Relaxed crystal structures

Cs3Hg2Cl7 (I4/mmm), relaxed in r2SCAN+rVV10:
{"group": "I4/mmm", "cell": {"a": 5.31, "c": 27.135}, "sites": [["Cs", "2a", 0, 0, 0], ["Cs", "4e", 0, 0, 0.1795], ["Hg", "4e", 0, 0, 0.4016], ["Cl", "2b", 0, 0, 0.5], ["Cl", "4e", 0, 0, 0.3059], ["Cl", "8g", 0, 0.5, 0.0935]]}

Cs3Cd2Cl7 (I4/mmm), relaxed in r2SCAN+rVV10:
{"group": "I4/mmm", "cell": {"a": 5.23, "c": 27.167}, "sites": [["Cs", "2a", 0, 0, 0], ["Cs", "4e", 0, 0, 0.1815], ["Cd", "4e", 0, 0, 0.4028], ["Cl", "2b", 0, 0, 0.5], ["Cl", "4e", 0, 0, 0.3079], ["Cl", "8g", 0, 0.5, 0.0936]]}

Cs3Sn2I2Cl5 (I4/mmm), relaxed in r2SCAN+rVV10:
{"group": "I4/mmm", "cell": {"a": 5.535, "c": 29.629}, "sites": [["Cs", "2a", 0, 0, 0], ["Cs", "4e", 0, 0, 0.1711], ["Sn", "4e", 0, 0, 0.4066], ["Cl", "2b", 0, 0, 0.5], ["I", "4e", 0, 0, 0.3001], ["Cl", "8g", 0, 0.5, 0.0882]]}

Cs3Pb2I2Cl5 (I4/mmm), relaxed in r2SCAN+rVV10:
{"group": "I4/mmm", "cell": {"a": 5.627, "c": 29.854}, "sites": [["Cs", "2a", 0, 0, 0], ["Cs", "4e", 0, 0, 0.171], ["Pb", "4e", 0, 0, 0.4053], ["Cl", "2b", 0, 0, 0.5], ["I", "4e", 0, 0, 0.2987], ["Cl", "8g", 0, 0.5, 0.0888]]}

Rb7Au3O2 (I4/mmm), relaxed in r2SCAN+rVV10:
{"group": "I4/mmm", "cell": {"a": 5.432, "c": 27.741}, "sites": [["Au", "2a", 0, 0, 0], ["Au", "4e", 0, 0, 0.1806], ["O", "4e", 0, 0, 0.4006], ["Rb", "2b", 0, 0, 0.5], ["Rb", "4e", 0, 0, 0.3056], ["Rb", "8g", 0, 0.5, 0.0955]]}

Cs3Pb2I2Br5 (I4/mmm), relaxed in r2SCAN+rVV10:
{"group": "I4/mmm", "cell": {"a": 5.865, "c": 30.454}, "sites": [["Cs", "2a", 0, 0, 0], ["Cs", "4e", 0, 0, 0.1738], ["Pb", "4e", 0, 0, 0.4021], ["Br", "2b", 0, 0, 0.5], ["I", "4e", 0, 0, 0.2984], ["Br", "8g", 0, 0.5, 0.0917]]}

Cs3Ge2Cl7 (I4/mmm), relaxed in r2SCAN+rVV10:
{"group": "I4/mmm", "cell": {"a": 5.227, "c": 27.452}, "sites": [["Cs", "2a", 0, 0, 0], ["Cs", "4e", 0, 0, 0.1822], ["Ge", "4e", 0, 0, 0.4026], ["Cl", "2b", 0, 0, 0.5], ["Cl", "4e", 0, 0, 0.3075], ["Cl", "8g", 0, 0.5, 0.0954]]}

Cs3Ge2I2Cl5 (I4/mmm), relaxed in r2SCAN+rVV10:
{"group": "I4/mmm", "cell": {"a": 5.304, "c": 28.823}, "sites": [["Cs", "2a", 0, 0, 0], ["Cs", "4e", 0, 0, 0.1711], ["Ge", "4e", 0, 0, 0.4087], ["Cl", "2b", 0, 0, 0.5], ["I", "4e", 0, 0, 0.3046], ["Cl", "8g", 0, 0.5, 0.0881]]}

Cs3Pb2I3Cl4 (I4/mmm), relaxed in r2SCAN+rVV10:
{"group": "I4/mmm", "cell": {"a": 5.645, "c": 31.141}, "sites": [["Cs", "2a", 0, 0, 0], ["Cs", "4e", 0, 0, 0.1734], ["Pb", "4e", 0, 0, 0.397], ["I", "2b", 0, 0, 0.5], ["I", "4e", 0, 0, 0.2963], ["Cl", "8g", 0, 0.5, 0.0976]]}

Cs3Pb2Br2Cl5 (I4/mmm), relaxed in r2SCAN+rVV10:
{"group": "I4/mmm", "cell": {"a": 5.61, "c": 28.915}, "sites": [["Cs", "2a", 0, 0, 0], ["Cs", "4e", 0, 0, 0.1767], ["Pb", "4e", 0, 0, 0.4018], ["Cl", "2b", 0, 0, 0.5], ["Br", "4e", 0, 0, 0.2992], ["Cl", "8g", 0, 0.5, 0.0925]]}

Na7Au3O2 (I4/mmm), relaxed in r2SCAN+rVV10:
{"group": "I4/mmm", "cell": {"a": 4.475, "c": 23.807}, "sites": [["Au", "2a", 0, 0, 0], ["Au", "4e", 0, 0, 0.1875], ["O", "4e", 0, 0, 0.4047], ["Na", "2b", 0, 0, 0.5], ["Na", "4e", 0, 0, 0.31], ["Na", "8g", 0, 0.5, 0.095]]}

Cs3Cd2I2Br5 (I4/mmm), relaxed in r2SCAN+rVV10:
{"group": "I4/mmm", "cell": {"a": 5.551, "c": 29.184}, "sites": [["Cs", "2a", 0, 0, 0], ["Cs", "4e", 0, 0, 0.1736], ["Cd", "4e", 0, 0, 0.4044], ["Br", "2b", 0, 0, 0.5], ["I", "4e", 0, 0, 0.3051], ["Br", "8g", 0, 0.5, 0.0899]]}

Cs3Cd2I2Br5 (I4/mmm), relaxed in PBEsol:
{"group": "I4/mmm", "cell": {"a": 5.542, "c": 29.068}, "sites": [["Cs", "2a", 0, 0, 0], ["Cs", "4e", 0, 0, 0.1729], ["Cd", "4e", 0, 0, 0.4046], ["Br", "2b", 0, 0, 0.5], ["I", "4e", 0, 0, 0.306], ["Br", "8g", 0, 0.5, 0.09]]}
